Relaxed structures: I4/mcm Ta2Ni(101) on Fm-3m HoS(100)

5 cells of Ta2Ni(101) on 8 of HoS(100), with [10-1] along [011]; the film is strained by +0.1% and −1.5% in the plane and +0.6% along its normal. The learned potential PET-MAD placed the film on the substrate, for up to three pairs of terminations. DFT then relaxed up to 6 Å on each side of the interface, with the rest of the substrate held and the rest of the film rigid, and the same atoms of each slab alone.

The interface (40 Ho, 35 Ni, 40 S and 70 Ta atoms), relaxed in r2SCAN+rVV10:
185
Lattice="-7.7177 0 0 -3.8588 -15.4353 0 0 0 38.4" pbc="T T F"
S -9.648 -13.504 6.5
S -5.789 -13.504 6.5
S -9.648 -9.645 6.5
S -5.789 -9.645 6.5
S -5.789 -5.786 6.5
S -1.93 -5.786 6.5
S -5.789 -1.927 6.5
S -1.93 -1.927 6.5
Ho -7.718 -11.575 6.815
Ho -3.859 -11.575 6.815
Ho -7.718 -7.716 6.815
Ho -3.859 -7.716 6.815
Ho -7.718 -3.857 6.815
Ho -3.859 -3.857 6.815
Ho -3.859 0.002 6.815
Ho 0 0.002 6.815
Ho -9.647 -13.506 9.377
Ho -5.788 -13.506 9.377
S -7.718 -11.576 9.449
S -3.86 -11.576 9.449
Ho -9.647 -9.647 9.377
Ho -5.788 -9.647 9.377
S -7.719 -7.717 9.449
S -3.86 -7.717 9.449
Ho -5.788 -5.788 9.377
Ho -1.929 -5.788 9.377
S -7.719 -3.858 9.449
S -3.86 -3.858 9.449
Ho -5.788 -1.93 9.377
Ho -1.929 -1.93 9.377
S -3.86 0.001 9.449
S -0.001 0.001 9.449
S -9.647 -13.506 12.166
S -5.788 -13.506 12.166
Ho -7.718 -11.576 12.166
Ho -3.859 -11.576 12.166
S -9.647 -9.647 12.166
S -5.788 -9.647 12.166
Ho -7.718 -7.718 12.166
Ho -3.859 -7.718 12.166
S -5.788 -5.788 12.166
S -1.929 -5.788 12.166
Ho -7.718 -3.859 12.166
Ho -3.859 -3.859 12.166
S -5.788 -1.929 12.166
S -1.929 -1.929 12.166
Ho -3.859 0 12.166
Ho 0 0 12.166
Ho -1.938 -5.787 14.847
S -11.569 -15.434 14.908
Ho -9.66 -13.492 14.929
Ho -5.787 -13.518 14.893
S -3.869 -11.568 14.89
Ho -9.639 -9.651 14.947
Ho -5.803 -9.643 14.89
S -7.722 -7.704 14.873
Ho -5.767 -5.793 14.903
S -3.851 -3.848 14.878
Ho -5.792 -1.933 14.867
Ho -1.909 -1.932 14.918
S -7.721 -11.58 15
S -3.854 -7.732 14.972
S -7.71 -3.878 14.959
S -3.863 -0.005 14.966
S -5.812 -13.639 17.537
S -5.855 -9.482 17.525
S -1.978 -5.781 17.46
S -5.8 -2.069 17.494
S -9.714 -13.364 17.633
Ho -4.064 -11.475 17.633
Ho -7.762 -7.617 17.629
S -5.699 -5.803 17.59
S -1.864 -1.979 17.62
S -9.629 -9.621 17.704
Ho -3.821 -3.863 17.65
Ho -7.61 -0.063 17.689
Ho -3.942 -0.088 17.842
Ho -7.693 -4.036 17.994
Ho -7.642 -11.509 18.09
Ho -3.82 -7.726 18.092
Ta -5.757 -14.424 19.98
Ta -10.157 -12.356 20.05
Ta -6.11 -9.009 20.003
Ta -2.167 -5.694 19.964
Ta -5.909 -2.353 19.972
Ni -3.712 -9.892 20.188
Ni -7.579 -6.666 20.207
Ni -7.645 -12.882 20.349
Ta -5.308 -5.607 20.295
Ni -3.685 -3.518 20.276
Ta -1.419 -2.358 20.284
Ni -7.534 -0.318 20.31
Ta -9.126 -8.792 20.419
Ta -9.079 -14.951 20.783
Ta -5.218 -11.803 20.816
Ta -3.794 -7.595 21.616
Ta -7.682 -4.423 21.612
Ta -7.67 -10.711 21.765
Ta -3.75 -1.462 21.866
Ta -3.771 -13.793 22.028
Ni -9.104 -6.687 22.1
Ni -5.277 -3.616 22.098
Ni -1.412 -0.49 22.11
Ni -9.091 -12.835 22.242
Ni -5.213 -9.724 22.191
Ta -6.745 -7.607 22.434
Ta -2.859 -10.72 22.475
Ta -2.898 -4.547 22.486
Ta -6.755 -1.468 22.53
Ta -6.723 -13.81 22.596
Ta -9.082 -8.745 23.702
Ta -5.235 -5.677 23.701
Ta -1.385 -2.597 23.709
Ta -9.076 -14.948 23.765
Ta -5.22 -11.807 23.793
Ni -6.712 -9.686 24.044
Ni -2.859 -6.623 24.01
Ni -6.733 -3.561 24.022
Ni -10.541 -12.792 24.132
Ni -2.844 -0.479 24.086
Ta -8.198 -5.644 24.327
Ta -8.183 -11.799 24.422
Ta -4.321 -8.701 24.373
Ta -4.356 -2.6 24.401
Ta -4.356 -14.943 24.464
Ta -6.676 -13.789 25.643
Ta -2.818 -10.702 25.643
Ta -6.676 -7.615 25.643
Ta -2.818 -4.528 25.643
Ta -6.676 -1.441 25.643
Ni -4.303 -12.812 25.985
Ni -8.162 -9.725 25.985
Ni -4.303 -6.638 25.985
Ni -8.162 -3.551 25.985
Ni -4.303 -0.464 25.985
Ta -9.656 -13.792 26.332
Ta -5.798 -10.705 26.332
Ta -1.939 -7.618 26.332
Ta -5.798 -4.53 26.332
Ta -1.939 -1.443 26.332
Ta -4.292 -14.911 27.527
Ta -8.151 -11.824 27.527
Ta -4.292 -8.737 27.527
Ta -8.151 -5.65 27.527
Ta -4.292 -2.563 27.527
Ni -5.785 -12.802 27.887
Ni -9.644 -9.715 27.887
Ni -5.785 -6.628 27.887
Ni -1.926 -3.541 27.887
Ni -5.785 -0.454 27.887
Ta -7.268 -14.93 28.226
Ta -3.409 -11.843 28.226
Ta -7.268 -8.756 28.226
Ta -3.409 -5.669 28.226
Ta -7.268 -2.581 28.226
Ta -9.606 -13.792 29.456
Ta -5.747 -10.705 29.456
Ta -9.606 -7.618 29.456
Ta -5.747 -4.531 29.456
Ta -1.889 -1.444 29.456
Ni -7.276 -12.819 29.766
Ni -3.417 -9.732 29.766
Ni -7.276 -6.645 29.766
Ni -3.417 -3.558 29.766
Ni -7.276 -0.471 29.766
Ta -4.914 -13.797 30.123
Ta -8.773 -10.71 30.123
Ta -4.914 -7.623 30.123
Ta -8.773 -4.536 30.123
Ta -4.914 -1.449 30.123
Ta -7.262 -14.942 31.232
Ta -3.403 -11.855 31.232
Ta -7.262 -8.768 31.232
Ta -3.403 -5.681 31.232
Ta -7.262 -2.594 31.232
Ni -8.786 -12.878 31.704
Ni -4.927 -9.791 31.704
Ni -8.786 -6.704 31.704
Ni -4.927 -3.617 31.704
Ni -1.068 -0.53 31.704
Ta -10.34 -14.895 31.847
Ta -6.481 -11.808 31.847
Ta -2.622 -8.721 31.847
Ta -6.481 -5.634 31.847
Ta -2.622 -2.547 31.847

The strained slab of I4/mcm Ta2Ni(101) alone (35 Ni and 70 Ta atoms), relaxed in r2SCAN+rVV10:
105
Lattice="-7.7177 0 0 -3.8588 -15.4353 0 0 0 25.6" pbc="T T F"
Ta -6.11 -14.986 6.894
Ta -9.969 -11.9 6.893
Ta -6.109 -8.81 6.894
Ta -2.251 -5.725 6.894
Ta -6.111 -2.64 6.893
Ni -7.633 -12.89 7.026
Ni -3.775 -9.805 7.025
Ni -7.634 -6.717 7.026
Ni -3.775 -3.629 7.026
Ni -7.633 -0.543 7.025
Ta -9.164 -14.97 7.491
Ta -5.305 -11.883 7.492
Ta -9.164 -8.796 7.491
Ta -5.305 -5.708 7.491
Ta -1.446 -2.621 7.491
Ta -3.806 -13.808 8.637
Ta -7.666 -10.72 8.637
Ta -3.807 -7.633 8.636
Ta -7.665 -4.546 8.636
Ta -3.807 -1.459 8.637
Ni -9.133 -12.85 8.979
Ni -5.275 -9.763 8.978
Ni -9.133 -6.676 8.979
Ni -5.274 -3.589 8.979
Ni -1.416 -0.502 8.979
Ta -6.777 -13.806 9.296
Ta -2.918 -10.72 9.296
Ta -6.777 -7.632 9.297
Ta -2.918 -4.545 9.296
Ta -6.776 -1.458 9.296
Ta -9.115 -14.939 10.545
Ta -5.256 -11.852 10.545
Ta -9.115 -8.764 10.545
Ta -5.256 -5.677 10.545
Ta -1.397 -2.59 10.545
Ni -10.602 -12.814 10.883
Ni -6.743 -9.727 10.883
Ni -2.884 -6.64 10.883
Ni -6.743 -3.553 10.883
Ni -2.884 -0.466 10.883
Ta -4.379 -14.925 11.229
Ta -8.238 -11.838 11.229
Ta -4.379 -8.751 11.229
Ta -8.238 -5.663 11.229
Ta -4.379 -2.576 11.229
Ta -6.716 -13.8 12.458
Ta -2.857 -10.713 12.458
Ta -6.716 -7.626 12.458
Ta -2.857 -4.539 12.458
Ta -6.716 -1.452 12.458
Ni -4.343 -12.823 12.8
Ni -8.202 -9.736 12.8
Ni -4.343 -6.649 12.8
Ni -8.202 -3.562 12.8
Ni -4.343 -0.475 12.8
Ta -9.696 -13.803 13.148
Ta -5.837 -10.716 13.148
Ta -1.979 -7.629 13.148
Ta -5.837 -4.542 13.148
Ta -1.979 -1.454 13.148
Ta -4.332 -14.922 14.342
Ta -8.191 -11.835 14.342
Ta -4.332 -8.748 14.342
Ta -8.191 -5.661 14.342
Ta -4.332 -2.574 14.342
Ni -5.825 -12.813 14.702
Ni -9.684 -9.726 14.702
Ni -5.825 -6.639 14.702
Ni -1.966 -3.552 14.702
Ni -5.825 -0.465 14.702
Ta -7.307 -14.941 15.041
Ta -3.449 -11.854 15.041
Ta -7.307 -8.767 15.041
Ta -3.449 -5.68 15.041
Ta -7.307 -2.593 15.041
Ta -9.646 -13.803 16.272
Ta -5.787 -10.716 16.272
Ta -1.929 -7.629 16.272
Ta -5.787 -4.542 16.272
Ta -1.929 -1.455 16.272
Ni -7.316 -12.83 16.581
Ni -3.457 -9.743 16.581
Ni -7.316 -6.656 16.581
Ni -3.457 -3.569 16.581
Ni -7.316 -0.482 16.581
Ta -4.954 -13.808 16.938
Ta -8.813 -10.721 16.938
Ta -4.954 -7.634 16.938
Ta -8.813 -4.547 16.938
Ta -4.954 -1.46 16.938
Ta -7.302 -14.954 18.047
Ta -3.443 -11.867 18.047
Ta -7.302 -8.779 18.047
Ta -3.443 -5.692 18.047
Ta -7.302 -2.605 18.047
Ni -8.825 -12.889 18.519
Ni -4.967 -9.802 18.519
Ni -8.825 -6.715 18.519
Ni -4.967 -3.628 18.519
Ni -1.108 -0.541 18.519
Ta -10.38 -14.906 18.662
Ta -6.521 -11.819 18.662
Ta -2.662 -8.732 18.662
Ta -6.521 -5.645 18.662
Ta -2.662 -2.558 18.662

The interface (40 Ho, 35 Ni, 40 S and 70 Ta atoms), relaxed in r2SCAN+rVV10:
185
Lattice="-7.7177 0 0 -3.8588 -15.4353 0 0 0 40.32" pbc="T T F"
S -9.648 -13.504 7.211
S -5.789 -13.504 7.211
S -9.648 -9.645 7.211
S -5.789 -9.645 7.211
S -5.789 -5.786 7.211
S -1.93 -5.786 7.211
S -5.789 -1.927 7.211
S -1.93 -1.927 7.211
Ho -7.718 -11.575 7.525
Ho -3.859 -11.575 7.525
Ho -7.718 -7.716 7.525
Ho -3.859 -7.716 7.525
Ho -7.718 -3.857 7.525
Ho -3.859 -3.857 7.525
Ho -3.859 0.002 7.525
Ho 0 0.002 7.525
Ho -9.647 -13.506 10.088
Ho -5.788 -13.506 10.088
Ho -9.647 -9.647 10.088
Ho -5.788 -9.647 10.088
Ho -5.788 -5.788 10.088
Ho -1.929 -5.788 10.088
Ho -5.788 -1.93 10.088
Ho -1.929 -1.93 10.088
S -7.718 -11.576 10.16
S -3.86 -11.576 10.16
S -7.719 -7.717 10.16
S -3.86 -7.717 10.16
S -7.719 -3.858 10.16
S -3.86 -3.858 10.16
S -3.86 0.001 10.16
S -0.001 0.001 10.16
S -9.647 -13.506 12.877
S -5.788 -13.506 12.877
Ho -7.718 -11.576 12.877
Ho -3.859 -11.576 12.877
S -9.647 -9.647 12.877
S -5.788 -9.647 12.877
Ho -7.718 -7.718 12.877
Ho -3.859 -7.718 12.877
S -5.788 -5.788 12.877
S -1.929 -5.788 12.877
Ho -7.718 -3.859 12.877
Ho -3.859 -3.859 12.877
S -5.788 -1.929 12.877
S -1.929 -1.929 12.877
Ho -3.859 0 12.877
Ho 0 0 12.877
S -3.871 -7.722 15.529
S -7.739 -3.859 15.546
S -7.734 -15.432 15.636
Ho -9.674 -13.502 15.643
Ho -5.781 -13.512 15.606
S -7.729 -11.586 15.622
S -7.719 -7.716 15.644
Ho -5.797 -5.768 15.616
S -3.845 -3.869 15.62
Ho -5.787 -1.954 15.599
Ho -1.951 -1.917 15.642
S -0.004 -0.015 15.619
S -3.877 -11.565 15.691
Ho -9.64 -9.651 15.659
Ho -5.812 -9.644 15.678
Ho -1.925 -5.806 15.651
S -5.779 -13.542 18.228
Ho -3.888 -7.697 18.164
Ho -7.776 -3.837 18.199
S -5.659 -2.097 18.225
S -9.826 -13.577 18.349
S -9.682 -9.672 18.343
S -5.695 -5.604 18.319
Ho -7.774 -15.386 18.422
Ho -7.754 -11.677 18.361
S -1.87 -5.936 18.443
S -1.94 -1.871 18.387
S -5.927 -9.558 18.46
Ho -4.011 -11.468 18.914
Ho -3.561 -4.009 19.508
Ho -7.438 -0.496 19.502
Ho -7.438 -7.422 19.575
Ni -5.23 -14.025 20.282
Ni -9.149 -10.693 20.312
Ni -5.039 -1.881 20.341
Ni -8.792 -5.058 20.412
Ni -4.928 -8.28 20.463
Ta -10.213 -13.243 20.892
Ta -6.485 -10.272 20.989
Ta -2.566 -7.182 21.022
Ta -6.442 -4.132 21.025
Ta -2.615 -1.02 20.983
Ta -8.878 -15.314 22.004
Ta -4.953 -6.154 22.027
Ta -1.114 -3.004 22.009
Ta -4.987 -12.258 22.06
Ta -8.801 -9.132 22.176
Ni -6.527 -14.322 22.309
Ni -10.365 -11.227 22.331
Ni -6.48 -8.163 22.329
Ni -2.654 -5.032 22.284
Ni -6.541 -1.922 22.254
Ta -4.13 -15.244 22.536
Ta -7.972 -12.203 22.499
Ta -4.087 -9.184 22.636
Ta -7.946 -6.073 22.614
Ta -4.125 -2.953 22.568
Ta -10.319 -13.339 23.878
Ta -6.483 -10.284 23.905
Ta -2.613 -7.154 23.904
Ta -6.47 -4.067 23.879
Ta -2.624 -0.993 23.89
Ni -7.975 -14.299 24.216
Ni -4.11 -11.242 24.249
Ni -4.104 -5.053 24.227
Ni -7.975 -1.949 24.213
Ni -7.942 -8.136 24.28
Ta -5.618 -13.353 24.597
Ta -9.481 -10.274 24.647
Ta -5.604 -7.166 24.611
Ta -1.764 -4.075 24.59
Ta -5.63 -0.991 24.57
Ta -4.092 -15.313 25.781
Ta -7.947 -12.238 25.793
Ta -4.088 -9.134 25.794
Ta -7.954 -6.035 25.791
Ta -4.101 -2.957 25.774
Ni -9.433 -14.33 26.151
Ni -5.575 -11.243 26.151
Ni -9.433 -8.156 26.151
Ni -5.575 -5.069 26.151
Ni -1.716 -1.982 26.151
Ta -7.069 -15.31 26.498
Ta -3.21 -12.223 26.498
Ta -7.069 -9.136 26.498
Ta -3.21 -6.049 26.498
Ta -7.069 -2.962 26.498
Ta -5.553 -13.347 27.721
Ta -9.412 -10.26 27.721
Ta -5.553 -7.173 27.721
Ta -1.694 -4.086 27.721
Ta -5.553 -0.999 27.721
Ni -10.913 -14.322 28.055
Ni -7.054 -11.234 28.055
Ni -3.195 -8.147 28.055
Ni -7.054 -5.06 28.055
Ni -3.195 -1.973 28.055
Ta -8.54 -13.347 28.388
Ta -4.681 -10.26 28.388
Ta -8.54 -7.173 28.388
Ta -4.681 -4.086 28.388
Ta -0.822 -0.999 28.388
Ta -7.034 -15.303 29.596
Ta -3.175 -12.216 29.596
Ta -7.034 -9.129 29.596
Ta -3.175 -6.042 29.596
Ta -7.034 -2.955 29.596
Ni -4.671 -14.34 29.976
Ni -8.53 -11.253 29.976
Ni -4.671 -8.166 29.976
Ni -8.53 -5.079 29.976
Ni -4.671 -1.992 29.976
Ta -10.02 -15.281 30.278
Ta -6.161 -12.194 30.278
Ta -2.302 -9.107 30.278
Ta -6.161 -6.02 30.278
Ta -2.302 -2.933 30.278
Ta -8.545 -13.302 31.628
Ta -4.686 -10.215 31.628
Ta -8.545 -7.128 31.628
Ta -4.686 -4.041 31.628
Ta -0.828 -0.954 31.628
Ni -6.163 -14.303 31.878
Ni -10.022 -11.216 31.878
Ni -6.163 -8.129 31.878
Ni -2.304 -5.042 31.878
Ni -6.163 -1.955 31.878
Ta -3.76 -13.252 32.117
Ta -7.619 -10.165 32.117
Ta -3.76 -7.078 32.117
Ta -7.619 -3.991 32.117
Ta -3.76 -0.904 32.117
Ta -10.037 -15.316 33.097
Ta -6.179 -12.229 33.097
Ta -2.32 -9.141 33.097
Ta -6.179 -6.054 33.097
Ta -2.32 -2.967 33.097

The strained slab of I4/mcm Ta2Ni(101) alone (35 Ni and 70 Ta atoms), relaxed in r2SCAN+rVV10:
105
Lattice="-7.7177 0 0 -3.8588 -15.4353 0 0 0 25.6" pbc="T T F"
Ni -5.007 -14.232 6.464
Ni -8.866 -11.145 6.464
Ni -5.007 -8.058 6.464
Ni -8.866 -4.971 6.464
Ni -5.007 -1.884 6.464
Ta -10.37 -13.334 7.003
Ta -6.511 -10.247 7.003
Ta -2.653 -7.16 7.003
Ta -6.511 -4.073 7.003
Ta -2.652 -0.985 7.003
Ta -8.912 -15.362 8.046
Ta -5.053 -12.275 8.046
Ta -8.912 -9.188 8.046
Ta -5.053 -6.101 8.046
Ta -1.194 -3.014 8.046
Ni -6.574 -14.312 8.29
Ni -10.432 -11.225 8.29
Ni -6.573 -8.138 8.29
Ni -2.715 -5.051 8.29
Ni -6.574 -1.964 8.29
Ta -4.158 -15.336 8.553
Ta -8.017 -12.248 8.553
Ta -4.159 -9.162 8.553
Ta -8.017 -6.074 8.552
Ta -4.159 -2.987 8.553
Ta -10.384 -13.345 9.879
Ta -6.525 -10.257 9.879
Ta -2.666 -7.17 9.879
Ta -6.525 -4.083 9.879
Ta -2.666 -0.996 9.879
Ni -8.014 -14.316 10.219
Ni -4.155 -11.229 10.219
Ni -8.014 -8.142 10.219
Ni -4.155 -5.055 10.219
Ni -8.014 -1.968 10.219
Ta -5.678 -13.339 10.59
Ta -9.537 -10.252 10.59
Ta -5.678 -7.165 10.59
Ta -1.819 -4.078 10.59
Ta -5.678 -0.99 10.59
Ta -4.152 -15.302 11.764
Ta -8.011 -12.215 11.764
Ta -4.152 -9.128 11.764
Ta -8.011 -6.041 11.764
Ta -4.152 -2.954 11.764
Ni -9.484 -14.328 12.136
Ni -5.625 -11.241 12.136
Ni -9.484 -8.154 12.136
Ni -5.625 -5.067 12.136
Ni -1.767 -1.98 12.136
Ta -7.12 -15.308 12.483
Ta -3.261 -12.221 12.483
Ta -7.12 -9.134 12.483
Ta -3.261 -6.047 12.483
Ta -7.12 -2.96 12.483
Ta -5.604 -13.345 13.706
Ta -9.463 -10.258 13.706
Ta -5.604 -7.171 13.706
Ta -1.745 -4.084 13.706
Ta -5.604 -0.996 13.706
Ni -10.963 -14.319 14.04
Ni -7.105 -11.232 14.04
Ni -3.246 -8.145 14.04
Ni -7.104 -5.058 14.04
Ni -3.246 -1.971 14.04
Ta -8.591 -13.345 14.373
Ta -4.732 -10.258 14.373
Ta -8.591 -7.171 14.373
Ta -4.732 -4.084 14.373
Ta -0.873 -0.996 14.373
Ta -7.084 -15.301 15.581
Ta -3.225 -12.214 15.581
Ta -7.084 -9.127 15.581
Ta -3.225 -6.04 15.581
Ta -7.084 -2.953 15.581
Ni -4.722 -14.338 15.961
Ni -8.581 -11.251 15.961
Ni -4.722 -8.164 15.961
Ni -8.581 -5.077 15.961
Ni -4.722 -1.99 15.961
Ta -10.07 -15.279 16.263
Ta -6.211 -12.192 16.263
Ta -2.353 -9.105 16.263
Ta -6.211 -6.018 16.263
Ta -2.353 -2.931 16.263
Ta -8.596 -13.3 17.613
Ta -4.737 -10.213 17.613
Ta -8.596 -7.126 17.613
Ta -4.737 -4.039 17.613
Ta -0.879 -0.952 17.613
Ni -6.214 -14.301 17.863
Ni -10.073 -11.214 17.863
Ni -6.214 -8.127 17.863
Ni -2.355 -5.039 17.863
Ni -6.214 -1.952 17.863
Ta -3.811 -13.25 18.102
Ta -7.67 -10.163 18.102
Ta -3.811 -7.076 18.102
Ta -7.67 -3.989 18.102
Ta -3.811 -0.902 18.102
Ta -10.088 -15.314 19.082
Ta -6.229 -12.226 19.082
Ta -2.371 -9.139 19.082
Ta -6.229 -6.052 19.082
Ta -2.371 -2.965 19.082

The interface (40 Ho, 35 Ni, 40 S and 70 Ta atoms), relaxed in r2SCAN+rVV10:
185
Lattice="-7.7177 0 0 -3.8588 -15.4353 0 0 0 40.32" pbc="T T F"
S -9.648 -13.504 7.111
S -5.789 -13.504 7.111
S -9.648 -9.645 7.111
S -5.789 -9.645 7.111
S -5.789 -5.786 7.111
S -1.93 -5.786 7.111
S -5.789 -1.927 7.111
S -1.93 -1.927 7.111
Ho -7.718 -11.575 7.425
Ho -3.859 -11.575 7.425
Ho -7.718 -7.716 7.425
Ho -3.859 -7.716 7.425
Ho -7.718 -3.857 7.425
Ho -3.859 -3.857 7.425
Ho -3.859 0.002 7.425
Ho 0 0.002 7.425
Ho -9.647 -13.506 9.988
Ho -5.788 -13.506 9.988
Ho -9.647 -9.647 9.988
Ho -5.788 -9.647 9.988
Ho -5.788 -5.788 9.988
Ho -1.929 -5.788 9.988
Ho -5.788 -1.93 9.988
Ho -1.929 -1.93 9.988
S -7.718 -11.576 10.06
S -3.86 -11.576 10.06
S -7.719 -7.717 10.06
S -3.86 -7.717 10.06
S -7.719 -3.858 10.06
S -3.86 -3.858 10.06
S -3.86 0.001 10.06
S -0.001 0.001 10.06
S -9.647 -13.506 12.777
S -5.788 -13.506 12.777
Ho -7.718 -11.576 12.777
Ho -3.859 -11.576 12.777
S -9.647 -9.647 12.777
S -5.788 -9.647 12.777
Ho -7.718 -7.718 12.777
Ho -3.859 -7.718 12.777
S -5.788 -5.788 12.777
S -1.929 -5.788 12.777
Ho -7.718 -3.859 12.777
Ho -3.859 -3.859 12.777
S -5.788 -1.929 12.777
S -1.929 -1.929 12.777
Ho -3.859 0 12.777
Ho 0 0 12.777
Ho -5.794 -13.508 15.498
Ho -9.651 -9.659 15.473
Ho -5.781 -9.672 15.488
S -7.727 -7.725 15.528
Ho -5.801 -5.782 15.473
Ho -1.938 -5.767 15.487
S -3.886 -3.849 15.49
Ho -5.81 -1.895 15.526
Ho -1.941 -1.944 15.497
S -0.021 -0.007 15.49
Ho -9.644 -13.55 15.555
S -7.731 -11.59 15.575
S -3.848 -11.597 15.575
S -3.864 -7.715 15.577
S -7.72 -3.85 15.585
S -3.853 -0.008 15.603
S -9.698 -9.616 18.098
S -5.77 -9.636 18.116
S -5.87 -5.857 18.109
S -1.928 -5.74 18.128
Ho -4.044 -15.41 18.191
S -5.803 -13.375 18.16
Ho -3.999 -3.935 18.224
S -1.97 -2.075 18.178
S -5.778 -1.78 18.248
S -9.633 -13.644 18.311
Ho -7.752 -7.784 18.375
Ho -3.766 -11.586 18.525
Ho -7.808 -11.524 18.479
Ho -3.864 -7.696 18.681
Ho -7.457 -15.4 18.859
Ho -7.566 -3.799 18.926
Ta -9.808 -9.438 20.548
Ta -6.045 -0.227 20.534
Ta -5.941 -12.669 20.563
Ta -6.04 -6.168 20.558
Ta -2.29 -2.943 20.572
Ta -4.607 -10.376 21.422
Ta -8.451 -13.498 21.462
Ta -8.481 -7.222 21.456
Ta -4.595 -4.169 21.527
Ta -0.713 -1.129 21.551
Ni -9.956 -11.506 21.746
Ni -6.107 -8.342 21.729
Ni -6.099 -14.618 21.847
Ni -2.269 -5.206 21.781
Ni -6.12 -2.246 21.868
Ta -3.696 -13.578 22.026
Ta -7.537 -10.503 21.992
Ta -3.703 -7.387 22.02
Ta -7.621 -4.281 22.084
Ta -3.761 -1.156 22.093
Ta -6.062 -12.419 23.398
Ta -9.912 -9.342 23.386
Ta -6.069 -6.254 23.408
Ta -2.239 -3.14 23.428
Ta -6.092 -0.059 23.408
Ni -7.572 -14.533 23.706
Ni -3.696 -11.468 23.66
Ni -7.558 -8.387 23.656
Ni -3.713 -5.295 23.698
Ni -7.582 -2.197 23.743
Ta -9.051 -12.427 24.037
Ta -5.2 -9.351 24.003
Ta -9.076 -6.269 24.035
Ta -5.221 -3.178 24.113
Ta -1.343 -0.08 24.121
Ta -7.54 -10.464 25.245
Ta -3.677 -13.539 25.263
Ta -3.692 -7.396 25.253
Ta -7.561 -4.315 25.272
Ta -3.693 -1.2 25.274
Ni -9.031 -14.528 25.626
Ni -5.169 -11.436 25.609
Ni -9.03 -8.359 25.608
Ni -5.172 -5.283 25.629
Ni -1.316 -2.193 25.646
Ta -6.659 -13.566 25.972
Ta -2.8 -10.479 25.972
Ta -6.659 -7.392 25.972
Ta -2.8 -4.305 25.972
Ta -6.659 -1.218 25.972
Ta -9.005 -12.444 27.195
Ta -5.146 -9.357 27.195
Ta -9.005 -6.27 27.195
Ta -5.146 -3.183 27.195
Ta -1.288 -0.096 27.195
Ni -10.491 -14.554 27.538
Ni -6.632 -11.467 27.538
Ni -2.773 -8.38 27.538
Ni -6.632 -5.293 27.538
Ni -2.773 -2.206 27.538
Ta -4.267 -12.447 27.885
Ta -8.126 -9.36 27.885
Ta -4.267 -6.273 27.885
Ta -8.126 -3.186 27.885
Ta -4.267 -0.099 27.885
Ta -6.613 -13.579 29.077
Ta -2.754 -10.492 29.077
Ta -6.613 -7.404 29.077
Ta -2.754 -4.317 29.077
Ta -6.613 -1.23 29.077
Ni -4.261 -14.54 29.441
Ni -8.12 -11.453 29.441
Ni -4.261 -8.366 29.441
Ni -8.12 -5.279 29.441
Ni -4.261 -2.192 29.441
Ta -9.609 -13.575 29.766
Ta -5.75 -10.488 29.766
Ta -1.891 -7.401 29.766
Ta -5.75 -4.314 29.766
Ta -1.891 -1.227 29.766
Ta -4.29 -12.487 31.108
Ta -8.149 -9.4 31.108
Ta -4.29 -6.313 31.108
Ta -8.149 -3.226 31.108
Ta -4.29 -0.139 31.108
Ni -5.734 -14.564 31.36
Ni -9.593 -11.476 31.36
Ni -5.734 -8.389 31.36
Ni -1.875 -5.302 31.36
Ni -5.734 -2.215 31.36
Ta -7.23 -12.485 31.596
Ta -3.371 -9.398 31.596
Ta -7.23 -6.311 31.596
Ta -3.371 -3.223 31.596
Ta -7.23 -0.136 31.596
Ta -9.656 -13.532 32.667
Ta -5.797 -10.445 32.667
Ta -1.938 -7.358 32.667
Ta -5.797 -4.271 32.667
Ta -1.938 -1.184 32.667
Ni -7.355 -14.445 33.163
Ni -3.496 -11.358 33.163
Ni -7.355 -8.271 33.163
Ni -3.496 -5.184 33.163
Ni -7.355 -2.097 33.163
